Relaxed structures from a DFT study of P on Zr's site at the I2 stacking fault on (0001) in Zr (P63/mmc)

They can include metastable forms and reference structures, such as a clean host or a free molecule. Learned potentials proposed many of the starting structures, and made any amorphous part.

A guest at one site (PZr119), relaxed in r2SCAN:
120
Lattice="9.7341 -5.62 0 0 11.24 0 -1.6224 -0.9367 25.819" pbc="T T T"
Zr 0.001 0 0.001
Zr 6.496 -3.752 2.567
Zr 1.621 -0.938 2.596
Zr 4.862 -0.928 2.574
Zr 8.101 -0.944 2.573
Zr -0.002 1.873 2.596
Zr 3.234 1.867 2.567
Zr 6.496 1.868 2.573
Zr 1.627 4.675 2.574
Zr 4.866 4.692 2.573
Zr 8.108 4.681 2.597
Zr -0.002 7.502 2.567
Zr 3.233 7.488 2.573
Zr 4.86 -2.808 5.128
Zr 4.87 2.812 5.127
Zr -0.002 5.613 5.128
Zr 8.12 -2.815 5.162
Zr -0.001 -0.001 5.198
Zr 3.237 -0.007 5.163
Zr 6.487 -0.001 5.168
Zr 1.613 2.807 5.163
Zr 8.107 2.816 5.162
Zr 3.242 5.618 5.168
Zr 6.492 5.612 5.162
Zr 1.622 8.44 5.162
Zr 6.448 -3.73 7.703
Zr 8.118 -0.978 7.738
Zr 4.82 -0.933 7.74
Zr 3.277 1.892 7.705
Zr 6.511 1.901 7.739
Zr 1.602 4.641 7.74
Zr 4.902 4.688 7.739
Zr -0.006 7.449 7.703
Zr 3.212 7.519 7.738
Zr 1.532 -0.892 7.83
Zr -0.006 1.773 7.83
Zr 8.189 4.728 7.828
Zr 8.17 -2.926 10.304
Zr 4.871 -2.817 10.302
P -0.002 -0.001 10.333
Zr 3.101 -0.002 10.304
Zr 6.483 -0.001 10.291
Zr 1.549 2.686 10.304
Zr 4.855 2.803 10.303
Zr 8.177 2.927 10.305
Zr -0.004 5.627 10.302
Zr 3.241 5.615 10.291
Zr 6.623 5.618 10.305
Zr 1.551 8.538 10.304
Zr 8.181 -4.719 12.789
Zr 1.562 0.902 12.793
Zr 0.004 9.445 12.789
Zr 3.298 -1.897 12.907
Zr 6.535 -1.883 12.863
Zr 4.84 0.913 12.861
Zr 8.112 0.982 12.86
Zr 3.211 3.735 12.861
Zr 6.445 3.721 12.908
Zr 0.006 3.805 12.907
Zr 4.907 6.534 12.86
Zr 1.636 6.601 12.863
Zr 6.522 -3.76 15.432
Zr 1.621 -0.931 15.444
Zr 0.004 1.869 15.444
Zr 3.226 1.862 15.434
Zr 8.124 4.69 15.445
Zr 0.005 7.529 15.432
Zr 4.881 -0.94 15.47
Zr 8.122 -0.92 15.47
Zr 6.483 1.87 15.469
Zr 1.627 4.697 15.47
Zr 4.861 4.68 15.469
Zr 3.264 7.493 15.47
Zr 8.116 -4.683 18.035
Zr 1.624 0.938 18.034
Zr 0.003 9.37 18.035
Zr 3.244 -1.869 18.064
Zr 6.491 -1.877 18.05
Zr 4.867 0.94 18.052
Zr 8.117 0.942 18.051
Zr 0.004 3.743 18.064
Zr 3.248 3.745 18.052
Zr 6.494 3.749 18.062
Zr 1.62 6.56 18.05
Zr 4.875 6.559 18.051
Zr 6.494 -3.747 20.627
Zr 1.622 -0.934 20.633
Zr 4.869 -0.936 20.636
Zr 8.113 -0.936 20.634
Zr 0.002 1.871 20.633
Zr 3.244 1.873 20.627
Zr 6.491 1.875 20.636
Zr 1.624 4.685 20.636
Zr 4.87 4.684 20.636
Zr 8.113 4.684 20.633
Zr 0.002 7.498 20.627
Zr 3.246 7.494 20.634
Zr 8.111 -4.688 23.22
Zr 3.242 -1.875 23.224
Zr 6.49 -1.875 23.221
Zr 1.623 0.937 23.217
Zr 4.866 0.937 23.221
Zr 8.113 0.935 23.218
Zr -0.003 3.745 23.224
Zr 3.245 3.745 23.221
Zr 6.492 3.748 23.227
Zr 1.622 6.558 23.221
Zr 4.866 6.558 23.218
Zr -0.005 9.369 23.22
Zr 6.494 -3.749 25.804
Zr 1.62 -0.938 25.805
Zr 4.867 -0.937 25.806
Zr 8.111 -0.933 25.807
Zr -0.002 1.872 25.805
Zr 3.243 1.872 25.804
Zr 6.489 1.876 25.807
Zr 1.622 4.683 25.806
Zr 4.869 4.682 25.807
Zr 0 7.499 25.804
Zr 3.248 7.491 25.807

A guest at one site (PZr119), relaxed in r2SCAN:
120
Lattice="9.7341 -5.62 0 0 11.24 0 -1.6224 -0.9367 25.819" pbc="T T T"
Zr 3.246 -0.002 0.009
Zr 1.621 2.812 0.009
Zr 4.869 2.811 0.01
Zr 6.49 -3.747 2.595
Zr 1.637 -0.927 2.587
Zr 4.852 -0.925 2.586
Zr 8.119 -0.941 2.563
Zr 0.016 1.881 2.587
Zr 3.241 1.871 2.606
Zr 6.473 1.879 2.585
Zr 1.625 4.665 2.586
Zr 4.864 4.666 2.585
Zr 8.102 4.678 2.561
Zr 0 7.494 2.595
Zr 3.245 7.502 2.563
Zr 4.86 -2.76 5.147
Zr 8.158 -2.83 5.149
Zr -0.053 -0.03 5.122
Zr 6.54 -0.03 5.126
Zr 8.064 2.79 5.148
Zr 0.04 5.589 5.147
Zr 6.448 5.589 5.148
Zr 3.244 5.679 5.126
Zr 1.629 8.48 5.149
Zr 3.245 0.094 5.234
Zr 1.704 2.763 5.234
Zr 4.787 2.764 5.23
Zr 6.484 -3.749 7.704
Zr 8.137 -0.955 7.72
Zr 1.626 -0.839 7.716
Zr 4.855 -0.843 7.716
Zr 0.086 1.828 7.716
Zr 6.389 1.828 7.715
P 3.241 1.871 7.734
Zr 1.698 4.626 7.716
Zr 4.777 4.619 7.715
Zr 8.08 4.665 7.718
Zr -0.005 7.49 7.704
Zr 3.241 7.524 7.72
Zr 3.241 0.079 10.196
Zr 1.689 2.767 10.196
Zr 4.789 2.765 10.195
Zr 8.151 -2.853 10.279
Zr 4.875 -2.754 10.282
Zr -0.063 -0.036 10.321
Zr 6.542 -0.035 10.322
Zr 8.06 2.767 10.278
Zr 0.052 5.599 10.282
Zr 6.427 5.596 10.278
Zr 3.241 5.684 10.322
Zr 1.605 8.486 10.279
Zr 3.248 -1.847 12.839
Zr 1.631 0.941 12.84
Zr 4.866 0.94 12.841
Zr 0.025 3.737 12.839
Zr 3.247 3.744 12.841
Zr 6.472 3.737 12.839
Zr 8.097 -4.689 12.893
Zr 6.511 -1.881 12.895
Zr 8.133 0.931 12.895
Zr 1.626 6.579 12.895
Zr 4.873 6.578 12.895
Zr -0.012 9.357 12.893
Zr 3.249 1.876 15.446
Zr 6.494 -3.745 15.491
Zr 1.627 -0.928 15.453
Zr 4.87 -0.927 15.454
Zr 8.129 -0.941 15.466
Zr 0.009 1.873 15.453
Zr 6.487 1.874 15.454
Zr 1.632 4.681 15.454
Zr 4.867 4.681 15.454
Zr 8.103 4.678 15.464
Zr 0.003 7.497 15.491
Zr 3.25 7.511 15.466
Zr 8.116 -4.684 18.065
Zr 3.245 -1.87 18.055
Zr 6.49 -1.87 18.065
Zr 1.623 0.937 18.058
Zr 4.867 0.938 18.057
Zr 8.11 0.936 18.065
Zr 0.003 3.745 18.055
Zr 3.246 3.746 18.057
Zr 6.489 3.747 18.055
Zr 1.625 6.555 18.065
Zr 4.865 6.555 18.065
Zr 0.002 9.371 18.065
Zr 6.49 -3.746 20.646
Zr 1.624 -0.932 20.642
Zr 4.869 -0.935 20.639
Zr 8.114 -0.939 20.643
Zr 0.005 1.873 20.642
Zr 3.244 1.873 20.642
Zr 6.489 1.875 20.641
Zr 1.625 4.685 20.639
Zr 4.868 4.682 20.641
Zr 8.111 4.683 20.641
Zr 0.001 7.493 20.646
Zr 3.244 7.496 20.643
Zr 8.113 -4.682 23.229
Zr 3.244 -1.872 23.227
Zr 6.487 -1.873 23.232
Zr 1.622 0.936 23.236
Zr 4.867 0.938 23.228
Zr 8.111 0.937 23.23
Zr 0 3.745 23.227
Zr 3.246 3.746 23.228
Zr 6.491 3.748 23.229
Zr 1.621 6.554 23.232
Zr 4.867 6.556 23.23
Zr 0.001 9.367 23.229
Zr 6.491 -3.754 25.815
Zr 3.252 -3.742 25.814
Zr -1.613 -0.931 25.811
Zr 4.861 -0.932 25.811
Zr 6.491 1.867 25.814
Zr -1.614 4.687 25.814
Zr 1.624 4.676 25.811
Zr 4.862 4.688 25.814
Zr -0.006 7.498 25.815

A guest at one site (PZr119), relaxed in r2SCAN:
120
Lattice="9.7341 -5.62 0 0 11.24 0 -1.6224 -0.9367 25.819" pbc="T T T"
Zr 4.862 -2.753 0.005
Zr 8.166 -2.832 0.007
Zr 8.06 2.786 0.006
Zr 0.047 5.587 0.005
Zr 6.443 5.587 0.006
Zr 1.63 8.488 0.007
Zr 3.245 0.096 0.063
Zr 1.705 2.762 0.063
Zr 4.786 2.763 0.063
Zr 6.489 -3.746 2.559
Zr 8.126 -0.945 2.557
Zr 1.651 -0.821 2.556
Zr 4.837 -0.822 2.555
Zr 0.114 1.84 2.556
Zr 6.373 1.839 2.555
P 3.243 1.872 2.554
Zr 1.706 4.6 2.555
Zr 4.779 4.6 2.555
Zr 8.095 4.674 2.556
Zr 0 7.492 2.559
Zr 3.244 7.51 2.557
Zr 3.243 0.097 5.042
Zr 1.706 2.76 5.042
Zr 4.781 2.76 5.041
Zr 8.166 -2.837 5.099
Zr 4.859 -2.749 5.1
Zr -0.053 -0.03 5.139
Zr 6.536 -0.029 5.141
Zr 8.052 2.783 5.099
Zr 0.049 5.582 5.1
Zr 6.436 5.582 5.099
Zr 3.242 5.675 5.141
Zr 1.626 8.49 5.099
Zr 6.484 -3.749 7.668
Zr 1.633 -0.929 7.696
Zr 4.843 -0.929 7.698
Zr 8.112 -0.943 7.704
Zr 0.012 1.878 7.696
Zr 3.24 1.871 7.69
Zr 6.467 1.88 7.696
Zr 1.617 4.658 7.698
Zr 4.862 4.661 7.696
Zr 8.101 4.677 7.704
Zr -0.005 7.49 7.668
Zr 3.24 7.497 7.704
Zr 4.865 -2.82 10.283
Zr 8.101 -2.811 10.281
Zr 0.006 0.003 10.298
Zr 3.241 -0.003 10.278
Zr 6.476 0.002 10.297
Zr 1.618 2.809 10.278
Zr 4.863 2.808 10.278
Zr 8.114 2.808 10.283
Zr -0.01 5.623 10.283
Zr 3.24 5.607 10.297
Zr 6.489 5.623 10.283
Zr 1.616 8.421 10.281
Zr 8.114 -4.681 12.884
Zr 3.248 -1.872 12.881
Zr 6.495 -1.873 12.885
Zr 1.627 0.939 12.892
Zr 4.87 0.939 12.889
Zr 8.117 0.939 12.887
Zr 0.003 3.749 12.881
Zr 3.248 3.748 12.889
Zr 6.494 3.749 12.883
Zr 1.625 6.561 12.885
Zr 4.872 6.56 12.887
Zr 0.004 9.367 12.884
Zr 6.497 -3.743 15.484
Zr 1.628 -0.933 15.482
Zr 4.871 -0.936 15.478
Zr 8.117 -0.934 15.482
Zr 0.006 1.876 15.482
Zr 3.249 1.876 15.488
Zr 6.495 1.877 15.483
Zr 1.625 4.687 15.478
Zr 4.873 4.686 15.483
Zr 8.116 4.686 15.479
Zr 0.006 7.498 15.484
Zr 3.249 7.497 15.482
Zr 8.114 -4.683 18.077
Zr 3.245 -1.874 18.076
Zr 6.489 -1.87 18.078
Zr 1.625 0.938 18.083
Zr 4.869 0.938 18.077
Zr 8.114 0.939 18.08
Zr -0.001 3.747 18.076
Zr 3.247 3.748 18.077
Zr 6.492 3.748 18.077
Zr 1.625 6.555 18.078
Zr 4.87 6.558 18.08
Zr 0.002 9.368 18.077
Zr 6.49 -3.75 20.66
Zr 1.623 -0.938 20.669
Zr 4.861 -0.933 20.652
Zr 8.116 -0.93 20.661
Zr -0.001 1.875 20.669
Zr 3.249 1.876 20.671
Zr 6.494 1.868 20.661
Zr 1.623 4.676 20.652
Zr 4.865 4.69 20.661
Zr 8.119 4.687 20.653
Zr -0.002 7.495 20.66
Zr 3.252 7.494 20.661
Zr 8.126 -4.677 23.245
Zr 3.23 -1.864 23.245
Zr 6.501 -1.878 23.231
Zr 4.854 0.943 23.245
Zr 0.001 3.729 23.245
Zr 3.244 3.733 23.245
Zr 6.476 3.739 23.23
Zr 1.624 6.569 23.231
Zr 0.013 9.376 23.245
Zr 1.622 0.936 23.253
Zr 8.114 0.938 23.269
Zr 4.87 6.558 23.269
Zr 4.914 -0.964 25.785
Zr 1.622 4.738 25.785
Zr 8.062 4.655 25.784

A guest at one site (PZr119), relaxed in r2SCAN:
120
Lattice="9.7341 -5.62 0 0 11.24 0 -1.6224 -0.9367 25.819" pbc="T T T"
Zr 8.118 -0.994 2.528
Zr 1.54 -0.89 2.473
Zr 4.813 -0.915 2.527
Zr -0.001 1.779 2.473
Zr 6.535 1.907 2.527
Zr 1.613 4.626 2.527
Zr 4.919 4.706 2.527
Zr 8.191 4.729 2.472
Zr 3.198 7.527 2.528
Zr 6.44 -3.719 2.567
Zr 3.295 1.902 2.568
Zr 0 7.437 2.567
Zr 4.855 -2.805 5.121
Zr 8.124 -2.821 5.104
Zr 0 0 5.098
Zr 3.228 -0.008 5.103
Zr 6.487 -0.001 5.082
Zr 1.607 2.799 5.103
Zr 4.877 2.816 5.122
Zr 8.112 2.825 5.103
Zr -0.002 5.607 5.121
Zr 3.242 5.618 5.082
Zr 6.502 5.613 5.103
Zr 1.619 8.446 5.104
Zr 6.494 -3.754 7.707
Zr 1.623 -0.942 7.689
Zr 4.866 -0.93 7.698
Zr 8.098 -0.941 7.698
Zr -0.005 1.877 7.689
Zr 3.231 1.865 7.705
Zr 6.491 1.863 7.698
Zr 1.627 4.679 7.698
Zr 4.859 4.69 7.698
Zr 8.103 4.678 7.686
Zr -0.004 7.501 7.707
Zr 3.234 7.484 7.698
Zr 4.864 -2.813 10.293
Zr 8.109 -2.812 10.3
Zr -0.006 -0.003 10.29
Zr 3.242 -0.004 10.296
Zr 6.486 -0.002 10.294
Zr 1.617 2.81 10.296
Zr 4.86 2.806 10.292
Zr 8.104 2.809 10.298
Zr -0.004 5.619 10.293
Zr 3.241 5.618 10.294
Zr 6.484 5.614 10.298
Zr 1.62 8.428 10.3
Zr 8.117 -4.683 12.896
Zr 3.25 -1.871 12.895
Zr 6.494 -1.87 12.894
Zr 1.625 0.938 12.89
Zr 4.871 0.939 12.894
Zr 8.118 0.939 12.892
Zr 3.249 3.749 12.894
Zr 6.492 3.748 12.898
Zr 0.005 3.75 12.895
Zr 1.628 6.559 12.894
Zr 4.873 6.561 12.892
Zr 0.003 9.372 12.896
Zr 6.493 -3.742 15.488
Zr 1.629 -0.932 15.488
Zr 4.871 -0.933 15.492
Zr 8.116 -0.934 15.491
Zr 0.007 1.876 15.488
Zr 3.25 1.876 15.489
Zr 6.493 1.872 15.489
Zr 1.627 4.685 15.492
Zr 4.868 4.687 15.489
Zr 8.115 4.685 15.493
Zr 0.006 7.494 15.488
Zr 3.249 7.496 15.491
Zr 8.113 -4.678 18.096
Zr 3.248 -1.868 18.089
Zr 6.484 -1.872 18.088
Zr 1.618 0.934 18.081
Zr 4.872 0.931 18.089
Zr 8.114 0.945 18.081
Zr 0.006 3.747 18.089
Zr 6.486 3.745 18.098
Zr 3.243 3.753 18.089
Zr 1.62 6.551 18.088
Zr 4.875 6.554 18.081
Zr 0.005 9.365 18.096
Zr 6.504 -3.756 20.667
Zr 1.61 -0.942 20.667
Zr 4.867 -0.938 20.689
Zr 8.111 -0.949 20.651
Zr -0.011 1.865 20.667
Zr 3.257 1.881 20.651
Zr 6.492 1.888 20.667
Zr 1.621 4.684 20.689
Zr 4.881 4.678 20.667
Zr 8.114 4.685 20.671
Zr 0 7.51 20.667
Zr 3.234 7.499 20.651
Zr 8.112 0.881 23.211
Zr 1.673 0.966 23.211
Zr 4.819 6.585 23.211
Zr 8.112 -4.778 23.303
Zr 6.494 -1.931 23.25
Zr 3.191 -1.85 23.25
Zr 4.916 0.97 23.251
Zr -0.006 3.688 23.25
Zr 3.298 3.772 23.251
Zr 6.571 3.794 23.304
Zr 1.575 6.59 23.25
Zr -0.082 9.414 23.303
Zr 6.519 -3.862 25.798
Zr 8.112 -0.955 25.795
Zr 1.508 -0.903 25.797
Zr 4.867 -0.937 25.797
Zr -0.028 1.757 25.797
Zr 3.261 1.883 25.796
Zr 6.576 1.956 25.797
Zr 1.621 4.683 25.797
Zr 4.982 4.717 25.797
P 8.112 4.683 25.796
Zr 3.229 7.502 25.795
Zr -0.085 7.576 25.798
